Relaxed structures from a DFT study of these cases:
- rutile TiO2 with 3 Ga for Ti and 1 interstitial Ga in 12 formula units; lowest arrangement found, stress-free
- anatase TiO2 with 3 Ga for Ti and 1 interstitial Ga in 12 formula units; lowest arrangement found, stress-free

They can include metastable forms, forms that only their symmetry keeps from distorting, and reference structures, such as a clean host or a free molecule. Many lattices were held, and may come from another functional. Learned potentials proposed many of the starting structures, and made any amorphous part.

A crystal, started in the rutile structure (4 Ga, 24 O and 9 Ti atoms), loosely relaxed in PBEsol with the lattice free:
37
Lattice="4.6125 4.7295 0.0098 4.608 -4.7248 0.0003 -0.0098 -0.0091 -8.7967" pbc="T T T"
O 6.008 -3.239 -8.791
O 3.231 -1.462 -8.754
Ti 4.565 -0.171 -8.783
O 5.932 1.488 -8.78
O 0.893 -0.869 -7.35
Ti 6.723 2.301 -7.367
O 5.591 -0.861 -7.319
O 3.683 0.882 -7.334
O 8.214 0.869 -7.323
Ti 2.465 2.346 -7.33
O 5.913 -3.232 -5.953
Ti 4.615 -4.573 -5.939
O 3.28 -1.489 -5.932
Ti 4.535 -0.175 -5.91
O 5.877 1.596 -5.787
O 3.323 3.143 -5.775
Ga 2.586 -2.359 -4.388
Ga 6.618 -2.385 -4.406
O 5.494 -0.867 -4.404
O 0.99 -0.791 -4.403
O 3.594 0.815 -4.404
O 8.331 0.868 -4.397
Ga 4.622 2.364 -4.358
O 5.883 1.561 -3.044
O 3.326 3.151 -3.007
Ti 4.627 -4.557 -2.861
O 5.926 -3.218 -2.851
O 3.295 -1.473 -2.869
Ti 4.612 -0.159 -2.866
O 5.598 -0.862 -1.455
O 0.897 -0.826 -1.452
O 3.698 0.878 -1.453
Ti 2.489 2.329 -1.459
Ga 6.817 2.388 -1.482
O 8.243 0.882 -1.447
Ti 4.688 -4.615 -0.025
O 3.256 3.236 0.001

A crystal, started in the rutile structure (4 Ga, 24 O and 9 Ti atoms), loosely relaxed in PBEsol with the lattice free:
37
Lattice="4.5868 4.699 -0.0043 4.6082 -4.7195 -0.006 0.0098 -0.0017 -8.8267" pbc="T T T"
O 3.36 -1.563 -8.811
Ga 4.972 -0.105 -8.822
Ti 8.886 0.015 -8.823
O 1.048 -0.795 -7.452
O 3.594 0.784 -7.414
Ga 6.928 -2.313 -7.308
O 8.284 0.802 -7.271
Ga 6.944 2.249 -7.318
O 5.615 -0.897 -7.235
Ti 0.2 -0.019 -5.893
Ti 4.594 0.008 -5.926
O 3.259 -1.493 -5.825
O 1.412 1.434 -5.813
O 5.927 1.453 -5.839
O 3.349 3.216 -5.831
Ti 2.425 -2.466 -4.48
Ti 6.943 -2.232 -4.485
O 0.999 -0.889 -4.379
O 5.544 -0.912 -4.39
O 3.675 0.843 -4.391
O 8.335 0.843 -4.387
Ti 0.179 0.014 -2.977
Ti 4.453 -0.042 -2.983
O 3.232 -1.519 -2.929
O 5.926 1.444 -2.938
O 1.425 1.454 -2.928
O 3.325 3.196 -2.946
Ti 6.899 -2.245 -1.588
O 5.628 -0.917 -1.565
Ti 6.832 2.182 -1.56
O 8.256 0.833 -1.544
O 1.04 -0.813 -1.363
O 3.621 0.761 -1.387
O 5.931 -3.196 -0.012
Ga 2.373 0 -0.01
O 6.064 1.43 -0.014
O 3.217 3.245 -0.009

A crystal, started in the rutile structure (4 Ga, 24 O and 9 Ti atoms), loosely relaxed in PBEsol with the lattice free:
37
Lattice="4.7025 4.5878 -0.0018 4.7343 -4.6208 0.0029 -0.0011 0.0045 -8.8085" pbc="T T T"
Ga 4.697 -2.322 -8.796
O 3.177 -1.276 -8.798
O 6.185 1.412 -8.788
Ga 4.772 4.283 -8.804
O 3.952 -3.598 -7.414
O 5.503 -1.039 -7.42
O 3.83 0.993 -7.255
Ti 2.51 2.289 -7.279
Ti 6.864 2.278 -7.265
O 5.573 3.609 -7.234
O 3.234 -1.402 -5.869
O 7.939 -1.327 -5.864
Ti 4.665 -0.213 -5.874
O 6.197 1.293 -5.855
O 1.478 1.405 -5.862
Ti 4.708 -4.447 -5.832
O 3.855 -3.658 -4.399
O 5.572 -0.968 -4.421
O 3.818 0.906 -4.424
Ti 2.489 2.216 -4.405
O 5.575 3.695 -4.408
Ti 6.906 2.29 -4.34
O 3.252 -1.379 -2.994
O 7.933 -1.331 -2.951
O 6.173 1.275 -2.98
O 1.485 1.403 -2.958
Ti 4.762 -4.511 -2.894
Ti 4.734 -0.186 -2.934
O 3.831 0.988 -1.562
O 5.563 3.629 -1.576
Ti 2.515 2.28 -1.531
Ga 6.975 2.301 -1.506
O 3.94 -3.568 -1.393
O 5.503 -1.041 -1.392
O 7.953 -1.432 0.001
Ga 4.681 0.285 -0.007
O 1.542 1.305 -0.003

A crystal, started in the rutile structure (4 Ga, 24 O and 9 Ti atoms), relaxed in PBEsol with the lattice free:
37
Lattice="4.6072 4.7187 0.0023 4.6108 -4.7227 -0.0045 0.0021 -0.0066 -8.8105" pbc="T T T"
Ti 4.519 -4.528 -8.811
O 6.027 -3.245 -8.793
O 5.961 1.478 -8.81
O 3.259 3.229 -8.791
O 0.93 -0.912 -7.364
O 5.599 -0.873 -7.351
O 8.223 0.875 -7.365
Ti 2.429 2.303 -7.382
Ti 6.721 2.411 -7.37
O 3.704 0.861 -7.332
Ti 4.605 -0.112 -6.005
Ga 4.614 -4.666 -5.932
O 5.949 -3.213 -5.948
O 3.286 -1.501 -5.933
O 5.902 1.549 -5.772
O 3.307 3.13 -5.767
O 3.732 -3.81 -4.405
Ti 2.668 -2.364 -4.386
Ti 6.56 -2.399 -4.423
O 5.5 -0.91 -4.426
O 0.999 -0.806 -4.41
O 3.617 0.801 -4.411
Ga 4.606 2.364 -4.417
O 5.907 1.572 -3.054
O 3.317 3.138 -3.034
Ga 4.635 -4.653 -2.886
O 5.966 -3.202 -2.866
O 3.277 -1.519 -2.874
Ga 4.607 -0.065 -2.907
Ti 2.449 2.346 -1.478
Ti 6.74 2.439 -1.463
O 0.931 -0.898 -1.438
O 5.621 -0.886 -1.449
O 3.696 0.896 -1.429
O 8.229 0.873 -1.442
Ti 4.611 -0.154 -0.092
O 3.223 -1.47 -0.002

A crystal, started in the rutile structure (4 Ga, 24 O and 9 Ti atoms), relaxed in r2SCAN+rVV10 with the lattice free:
37
Lattice="4.5916 4.705 0.0019 4.5904 -4.7044 -0.0031 0.0012 -0.0049 -8.8297" pbc="T T T"
Ti 4.498 -4.519 -8.829
O 5.995 -3.225 -8.817
O 5.927 1.48 -8.828
O 3.255 3.216 -8.813
O 0.93 -0.9 -7.373
O 5.587 -0.863 -7.366
O 3.687 0.858 -7.35
O 8.185 0.873 -7.377
Ti 2.421 2.306 -7.386
Ti 6.712 2.411 -7.389
O 5.919 -3.201 -5.961
Ti 4.606 -0.104 -6.012
Ga 4.59 -4.649 -5.941
O 3.28 -1.494 -5.945
O 5.872 1.548 -5.781
O 3.303 3.124 -5.78
O 3.714 -3.798 -4.415
Ti 6.529 -2.407 -4.423
Ti 2.659 -2.346 -4.396
O 5.48 -0.907 -4.431
O 0.996 -0.803 -4.419
O 3.598 0.805 -4.418
Ga 4.588 2.362 -4.421
O 5.878 1.567 -3.064
O 3.306 3.13 -3.046
Ga 4.6 -4.642 -2.891
O 5.927 -3.196 -2.87
O 3.271 -1.509 -2.881
Ga 4.592 -0.06 -2.915
O 5.603 -0.874 -1.458
Ti 2.421 2.344 -1.473
Ti 6.723 2.43 -1.469
O 0.927 -0.892 -1.448
O 3.679 0.889 -1.445
O 8.187 0.87 -1.446
Ti 4.595 -0.125 -0.095
O 3.214 -1.465 -0.002

A crystal, started in the rutile structure (4 Ga, 24 O and 9 Ti atoms), relaxed in LDA with the lattice free:
37
Lattice="4.5551 4.6723 0.0016 4.5453 -4.6633 -0.0027 0.001 -0.0042 -8.7555" pbc="T T T"
Ti 4.472 -4.48 -8.756
O 3.18 -1.454 -8.755
O 5.873 1.466 -8.753
O 5.942 -3.196 -8.742
O 3.233 3.202 -8.736
O 0.916 -0.896 -7.318
O 5.545 -0.858 -7.309
O 3.661 0.854 -7.29
O 8.104 0.881 -7.318
Ti 2.397 2.303 -7.329
Ti 6.667 2.388 -7.33
Ti 4.585 -0.1 -5.963
Ga 4.539 -4.611 -5.896
O 5.862 -3.175 -5.92
O 3.252 -1.477 -5.904
O 5.826 1.536 -5.732
O 3.274 3.099 -5.733
O 3.678 -3.761 -4.379
Ti 6.474 -2.402 -4.388
Ti 2.632 -2.306 -4.364
O 5.431 -0.898 -4.393
O 0.998 -0.798 -4.382
O 3.554 0.797 -4.381
Ga 4.55 2.343 -4.386
O 5.828 1.559 -3.036
O 3.277 3.109 -3.02
Ga 4.553 -4.601 -2.865
Ga 4.553 -0.056 -2.885
O 5.871 -3.165 -2.837
O 3.241 -1.495 -2.846
Ti 2.386 2.362 -1.462
Ti 6.669 2.398 -1.456
O 0.912 -0.886 -1.428
O 5.559 -0.866 -1.437
O 3.644 0.892 -1.427
O 8.106 0.877 -1.432
Ti 4.526 -0.098 -0.09
